Relaxed point defects in Zr12N23Li23 (P31m)

Each is one defect in a periodic cell, named by the atoms that it adds and removes. Nearby atoms may have rearranged, and its site needn't be the most stable one. Unless it was free, the lattice is the bulk crystal's, which may come from another functional.

One N vacancy (Li46N45Zr24, net moment 1 μB), relaxed in r2SCAN:
115
Lattice="0 0 -10.8255 5.6857 -9.8479 0 -11.3714 0 0" pbc="T T T"
Zr 0.937 -8.195 -10.819
Zr -1.889 -6.561 -10.816
Zr -4.744 -4.909 -10.822
Zr 0.942 -4.939 -10.822
Zr -7.575 -3.287 -10.816
Zr -4.749 -1.653 -10.819
Zr -7.603 0 -10.765
Zr -7.56 -6.596 -10.726
Zr -1.875 -3.252 -10.726
N -2.861 -8.214 -9.633
N 2.854 -8.226 -9.62
N -5.68 -6.585 -9.62
N 0 -6.569 -9.605
N -2.851 -4.939 -9.6
N 2.835 -4.909 -9.6
N -5.685 -3.279 -9.605
N 0.005 -3.263 -9.62
N -8.546 -1.634 -9.633
N -2.831 -1.622 -9.62
N -5.674 0 -9.607
Li -3.836 -6.613 -8.769
Li 1.85 -3.235 -8.769
Li -3.746 0 -8.756
Li -0.913 -8.214 -8.742
Li 1.866 -6.542 -8.73
Li -0.95 -4.962 -8.728
Li -6.636 -4.886 -8.728
Li -3.82 -3.306 -8.73
Li -6.598 -1.634 -8.742
Li -9.581 0 -8.736
Li -6.479 -8.405 -8.622
Li -0.793 -1.443 -8.622
Li -2.742 -8.156 -7.547
Li 2.856 -8.125 -7.534
Li -0.005 -6.576 -7.478
Li -5.758 -6.525 -7.518
Li -8.526 -4.919 -7.487
Li -2.841 -4.929 -7.487
Li -5.691 -3.272 -7.478
Li -0.072 -3.323 -7.518
Li -8.428 -1.692 -7.547
Li -2.829 -1.722 -7.534
Li -5.708 0 -7.474
N -0.936 -8.196 -6.61
N -6.656 -8.149 -6.57
N -3.795 -6.583 -6.641
N 1.883 -6.557 -6.618
N -6.63 -4.9 -6.611
N -0.944 -4.948 -6.611
N -9.481 -3.265 -6.641
N -3.803 -3.291 -6.618
N -6.622 -1.652 -6.61
N -0.971 -1.699 -6.57
N -3.771 0 -6.647
Zr -1.925 0 -5.587
Zr -4.773 -8.097 -5.499
Zr 0.913 -1.75 -5.499
Zr 0.948 -8.2 -5.415
Zr -1.891 -6.571 -5.429
Zr 0.938 -4.95 -5.418
Zr -4.748 -4.897 -5.418
Zr -7.577 -3.277 -5.429
Zr -4.737 -1.648 -5.415
Zr 3.776 -6.582 -5.321
Zr -1.91 -3.266 -5.321
Zr -7.563 0 -5.281
N -2.872 -8.22 -4.226
N 2.842 -8.211 -4.199
N -5.676 -6.599 -4.201
N -0.001 -6.564 -4.189
N -2.857 -4.93 -4.184
N 2.829 -4.918 -4.184
N -5.686 -3.284 -4.189
N 0.009 -3.249 -4.201
N -8.557 -1.628 -4.226
N -2.843 -1.637 -4.199
N -5.693 0 -4.184
Li -0.901 -8.172 -3.314
Li -3.8 -6.585 -3.332
Li 1.852 -6.54 -3.319
Li -0.961 -4.974 -3.324
Li -6.647 -4.873 -3.324
Li -9.485 -3.263 -3.332
Li -3.833 -3.308 -3.319
Li -6.587 -1.676 -3.314
Li -9.685 0 -3.273
Li -3.728 0 -3.348
Li 4.797 -8.397 -3.201
Li -0.889 -1.451 -3.201
Li -2.77 -8.258 -2.128
Li 2.825 -8.112 -2.106
Li -0.001 -6.559 -2.051
Li -5.767 -6.519 -2.115
Li -2.834 -4.901 -2.059
Li 2.852 -4.947 -2.059
Li -5.687 -3.289 -2.051
Li -0.082 -3.329 -2.115
Li -2.861 -1.736 -2.106
Li -8.455 -1.59 -2.128
Li -5.691 0 -2.071
N -0.93 -8.196 -1.205
N 4.705 -8.157 -1.169
N -3.797 -6.577 -1.235
N 1.871 -6.556 -1.192
N -6.632 -4.906 -1.195
N -0.946 -4.942 -1.195
N -3.814 -3.292 -1.192
N 1.889 -3.271 -1.235
N -6.615 -1.652 -1.205
N -0.98 -1.691 -1.169
N -9.422 0 -1.193
N -3.775 0 -1.232
Zr -4.714 -8.166 -0.198
Zr -10.399 -1.682 -0.198
Zr -1.954 0 -0.175
